Relaxed crystal structures

Pd2Ti4N3 (P-3m1), relaxed in r2SCAN:
{"group": "P-3m1", "cell": {"a": 2.963, "c": 13.677}, "sites": [["N", "1a", 0, 0, 0], ["Ti", "2d", "1/3", "2/3", 0.0921], ["N", "2d", "2/3", "1/3", 0.1807], ["Ti", "2c", 0, 0, 0.2652], ["Pd", "2d", "1/3", "2/3", 0.4163]]}

Pt2Ti4N3 (P-3m1), relaxed in r2SCAN:
{"group": "P-3m1", "cell": {"a": 2.954, "c": 13.788}, "sites": [["N", "1a", 0, 0, 0], ["Ti", "2d", "1/3", "2/3", 0.0916], ["N", "2d", "2/3", "1/3", 0.1796], ["Ti", "2c", 0, 0, 0.2639], ["Pt", "2d", "1/3", "2/3", 0.4138]]}

Pt2Ti3Mo2N4 (P-3m1), relaxed in r2SCAN:
{"group": "P-3m1", "cell": {"a": 2.943, "c": 16.541}, "sites": [["Ti", "1a", 0, 0, 0], ["N", "2d", "1/3", "2/3", 0.0758], ["Ti", "2d", "2/3", "1/3", 0.1495], ["N", "2c", 0, 0, 0.2222], ["Mo", "2d", "1/3", "2/3", 0.2986], ["Pt", "2d", "2/3", "1/3", 0.4305]]}

Ti3Ru3Pt2 (P2/m), relaxed in r2SCAN:
{"group": "P2/m", "cell": {"a": 4.415, "b": 3.073, "c": 17.444, "beta": 95.76}, "sites": [["Ti", "2m", 0.275, 0, 0.0622], ["Ru", "2n", 0.7744, 0.5, 0.0611], ["Ti", "2m", 0.825, 0, 0.1867], ["Ru", "2n", 0.3244, 0.5, 0.1847], ["Ti", "2m", 0.3778, 0, 0.3128], ["Ru", "2n", 0.879, 0.5, 0.3036], ["Pt", "2m", 0.7816, 0, 0.4309], ["Pt", "2n", 0.2831, 0.5, 0.432]]}

Ti3Mo2N6 (R-3m), relaxed in r2SCAN:
{"group": "R-3m", "cell": {"a": 2.943, "c": 45.543}, "sites": [["Ti", "3a", 0, 0, 0], ["N", "6c", 0, 0, 0.3058], ["Ti", "6c", 0, 0, 0.3869], ["N", "6c", 0, 0, 0.0816], ["Mo", "6c", 0, 0, 0.2209], ["N", "6c", 0, 0, 0.1363]]}

Ti2PtB3 (P-3m1), relaxed in r2SCAN:
{"group": "P-3m1", "cell": {"a": 2.986, "c": 16.128}, "sites": [["B", "2d", "1/3", "2/3", -0.0002], ["Ti", "2c", 0, 0, 0.101], ["B", "2d", "1/3", "2/3", 0.2008], ["B", "2d", "2/3", "1/3", 0.2021], ["Ti", "2c", 0, 0, 0.2996], ["Pt", "2d", "1/3", "2/3", 0.4266]]}

Ti5Pt2B8 (P-3m1), relaxed in r2SCAN:
{"group": "P-3m1", "cell": {"a": 2.995, "c": 19.33}, "sites": [["Ti", "1a", 0, 0, 0], ["B", "2d", "1/3", "2/3", 0.0836], ["B", "2d", "2/3", "1/3", 0.0839], ["Ti", "2c", 0, 0, 0.1676], ["B", "2d", "1/3", "2/3", 0.251], ["B", "2d", "2/3", "1/3", 0.2521], ["Ti", "2c", 0, 0, 0.3334], ["Pt", "2d", "1/3", "2/3", 0.4389]]}

Ti3Ru3PtAu (P2/m), relaxed in r2SCAN:
{"group": "P2/m", "cell": {"a": 4.422, "b": 3.096, "c": 17.566, "beta": 94.93}, "sites": [["Ti", "2m", 0.2714, 0, 0.0614], ["Ru", "2n", 0.7709, 0.5, 0.0604], ["Ti", "2m", 0.8143, 0, 0.1846], ["Ru", "2n", 0.3134, 0.5, 0.1827], ["Ti", "2m", 0.3588, 0, 0.3087], ["Ru", "2n", 0.86, 0.5, 0.2994], ["Au", "2m", 0.7927, 0, 0.433], ["Pt", "2n", 0.2954, 0.5, 0.4265]]}

HfTi3PtB7 (P-3m1), relaxed in r2SCAN:
{"group": "P-3m1", "cell": {"a": 3.035, "c": 29.458}, "sites": [["B", "2d", "1/3", "2/3", 0], ["Ti", "2c", 0, 0, 0.0546], ["B", "2d", "1/3", "2/3", 0.1092], ["B", "2d", "2/3", "1/3", 0.1092], ["Ti", "2c", 0, 0, 0.1637], ["B", "2d", "1/3", "2/3", 0.2184], ["B", "2d", "2/3", "1/3", 0.2185], ["Ti", "2c", 0, 0, 0.2731], ["B", "2d", "1/3", "2/3", 0.3273], ["B", "2d", "2/3", "1/3", 0.3279], ["Hf", "2c", 0, 0, 0.387], ["Pt", "2d", "1/3", "2/3", 0.4602]]}

Ti5Pt2B8 (Immm), relaxed in r2SCAN:
{"group": "Immm", "cell": {"a": 3.046, "b": 3.253, "c": 30.061}, "sites": [["Ti", "2a", 0, 0, 0], ["Ti", "4j", 0.5, 0, 0.0872], ["Ti", "4i", 0, 0, 0.1731], ["B", "4i", 0, 0, 0.471], ["B", "4i", 0, 0, 0.3549], ["B", "4j", 0.5, 0, 0.4421], ["B", "4j", 0.5, 0, 0.3839], ["Pt", "4i", 0, 0, 0.2798]]}

Ti5Pt2B8 (Pmmm), relaxed in r2SCAN:
{"group": "Pmmm", "cell": {"a": 3.038, "b": 3.256, "c": 30.119}, "sites": [["Ti", "1a", 0, 0, 0], ["Ti", "2s", 0.5, 0, 0.0868], ["Ti", "2q", 0, 0, 0.1737], ["Ti", "2s", 0.5, 0, 0.2606], ["Ti", "2q", 0, 0, 0.3463], ["Ti", "1h", 0.5, 0.5, 0.5], ["B", "2t", 0.5, 0.5, 0.029], ["B", "2r", 0, 0.5, 0.0578], ["B", "2r", 0, 0.5, 0.1158], ["B", "2t", 0.5, 0.5, 0.1447], ["B", "2t", 0.5, 0.5, 0.2026], ["B", "2r", 0, 0.5, 0.2315], ["B", "2r", 0, 0.5, 0.2895], ["B", "2t", 0.5, 0.5, 0.3184], ["Pt", "2t", 0.5, 0.5, 0.3931], ["Pt", "2q", 0, 0, 0.4532]]}
